Relaxed crystal structures

BaAg2MnV2O8 (P-3), relaxed in r2SCAN+rVV10:
{"group": "P-3", "cell": {"a": 5.52, "c": 7.2}, "sites": [["Ag", "2d", "1/3", "2/3", 0.3222], ["Ba", "1a", 0, 0, 0], ["Mn", "1b", 0, 0, 0.5], ["V", "2d", "1/3", "2/3", 0.7542], ["O", "2d", "1/3", "2/3", 0.9871], ["O", "6g", 0.0864, 0.334, 0.6799]]}

BaAg2Mn(AsO4)2 (P-3), relaxed in r2SCAN+rVV10:
{"group": "P-3", "cell": {"a": 5.492, "c": 7.334}, "sites": [["Ag", "2d", "1/3", "2/3", 0.3284], ["Ba", "1a", 0, 0, 0], ["Mn", "1b", 0, 0, 0.5], ["As", "2d", "1/3", "2/3", 0.7621], ["O", "2d", "1/3", "2/3", 0.99], ["O", "6g", 0.095, 0.3404, 0.6839]]}

BaAg2MnV2O8 (P-3), relaxed in HSE06+D3:
{"group": "P-3", "cell": {"a": 5.518, "c": 7.2}, "sites": [["Ag", "2d", "1/3", "2/3", 0.3235], ["Ba", "1a", 0, 0, 0], ["Mn", "1b", 0, 0, 0.5], ["V", "2d", "1/3", "2/3", 0.7577], ["O", "2d", "1/3", "2/3", 0.9875], ["O", "6g", 0.0908, 0.3372, 0.6842]]}

AgMnVO4 (Pnma), relaxed in r2SCAN+rVV10:
{"group": "Pnma", "cell": {"a": 9.473, "b": 6.747, "c": 5.332}, "sites": [["Ag", "4c", 0.1508, 0.25, 0.4958], ["Mn", "4a", 0, 0, 0], ["V", "4c", 0.3218, 0.25, 0.0201], ["O", "4c", 0.1363, 0.25, 0.0576], ["O", "4c", 0.3827, 0.25, 0.7117], ["O", "8d", 0.1149, 0.5504, 0.6802]]}

LiAgV2O4F4 (P2/c), relaxed in r2SCAN+rVV10:
{"group": "P2/c", "cell": {"a": 9.8, "b": 5.655, "c": 4.839, "beta": 90.97}, "sites": [["Li", "2e", 0, 0.1572, 0.25], ["Ag", "2f", 0.5, 0.1873, 0.25], ["V", "4g", 0.2469, 0.3302, 0.7492], ["O", "4g", 0.3257, 0.4045, 0.4392], ["O", "4g", 0.351, 0.1372, 0.8776], ["F", "4g", 0.1135, 0.137, 0.5992], ["F", "4g", 0.1226, 0.376, 0.0526]]}

AgCr(SO4)2 (C2/m), relaxed in r2SCAN+rVV10:
{"group": "C2/m", "cell": {"a": 7.9, "b": 5.152, "c": 7.113, "beta": 93}, "sites": [["Ag", "2a", 0, 0, 0], ["Cr", "2c", 0, 0, 0.5], ["S", "4i", 0.3673, 0, 0.7169], ["O", "4i", 0.2438, 0, 0.5535], ["O", "4i", 0.2955, 0, 0.899], ["O", "8j", 0.0216, 0.2653, 0.3007]]}

AgFeMo2O8 (P2/c), relaxed in r2SCAN+rVV10:
{"group": "P2/c", "cell": {"a": 9.933, "b": 5.745, "c": 4.906, "beta": 90}, "sites": [["Ag", "2e", 0, 0.204, 0.25], ["Fe", "2f", 0.5, 0.1759, 0.25], ["Mo", "4g", 0.2653, 0.3097, 0.7557], ["O", "4g", 0.1497, 0.1187, 0.8888], ["O", "4g", 0.1702, 0.411, 0.4565], ["O", "4g", 0.3762, 0.3782, 0.0721], ["O", "4g", 0.3917, 0.1216, 0.5893]]}

AgFeMo2O8 (C2/m), relaxed in r2SCAN+rVV10:
{"group": "C2/m", "cell": {"a": 8.778, "b": 5.775, "c": 6.838, "beta": 91.46}, "sites": [["Ag", "2a", 0, 0, 0], ["Fe", "2c", 0, 0, 0.5], ["Mo", "4i", 0.3563, 0, 0.2681], ["O", "4i", 0.2199, 0, 0.4534], ["O", "4i", 0.2668, 0, 0.0408], ["O", "8j", 0.0278, 0.2441, 0.7069]]}

AgFeMo2O8 (C2/c), relaxed in r2SCAN+rVV10:
{"group": "C2/c", "cell": {"a": 9.896, "b": 5.138, "c": 13.393, "beta": 91.32}, "sites": [["Ag", "4e", 0, 0.0982, 0.25], ["Fe", "4a", 0, 0, 0], ["Mo", "8f", 0.1814, 0.4574, 0.6199], ["O", "8f", 0.0717, 0.1772, 0.6233], ["O", "8f", 0.1074, 0.3188, 0.0355], ["O", "8f", 0.1528, 0.1246, 0.422], ["O", "8f", 0.186, 0.388, 0.2349]]}

LiAgV2O4F4 (P2/c), relaxed in HSE06+D3:
{"group": "P2/c", "cell": {"a": 9.92, "b": 5.685, "c": 4.822, "beta": 90.3}, "sites": [["Li", "2e", 0, 0.1604, 0.25], ["Ag", "2f", 0.5, 0.2, 0.25], ["V", "4g", 0.2446, 0.3283, 0.7459], ["O", "4g", 0.3207, 0.4078, 0.4379], ["O", "4g", 0.3464, 0.1397, 0.865], ["F", "4g", 0.1137, 0.1396, 0.5955], ["F", "4g", 0.1214, 0.3717, 0.0476]]}
